Relaxed surfaces of Ta4N5 (I4/m)

Miller indices refer to the conventional cell with roughly a = 6.9 Å, c = 4.3 Å. A slab's termination, or an adsorbate's site, needn't be the most stable one. Unless it was free, the lattice is the bulk crystal's, which may come from another functional.

A (001) slab (20 N and 16 Ta atoms), relaxed in r2SCAN:
36
Lattice="6.8619 0 0 0 6.8619 0 0 0 21.3007" pbc="T T F"
N 0 0 7.261
N 4.104 1.259 7.345
N 1.259 2.758 7.345
N 5.603 4.104 7.345
N 2.758 5.603 7.345
Ta 2.058 0.855 7.562
Ta 6.007 2.058 7.562
Ta 0.855 4.804 7.562
Ta 4.804 6.007 7.562
Ta 4.119 1.502 9.517
Ta 1.502 2.743 9.517
Ta 5.36 4.119 9.517
Ta 2.743 5.36 9.517
N 2.121 0.629 9.589
N 6.232 2.121 9.589
N 3.431 3.431 9.598
N 0.629 4.741 9.589
N 4.741 6.232 9.589
N 0 0 11.703
N 4.06 1.31 11.712
N 1.31 2.802 11.712
N 5.552 4.06 11.712
N 2.802 5.552 11.712
Ta 1.929 0.688 11.784
Ta 6.174 1.929 11.784
Ta 0.688 4.933 11.784
Ta 4.933 6.174 11.784
Ta 4.286 1.373 13.739
Ta 1.373 2.576 13.739
Ta 5.489 4.286 13.739
Ta 2.576 5.489 13.739
N 2.172 0.673 13.956
N 6.189 2.172 13.956
N 3.431 3.431 14.04
N 0.673 4.69 13.956
N 4.69 6.189 13.956
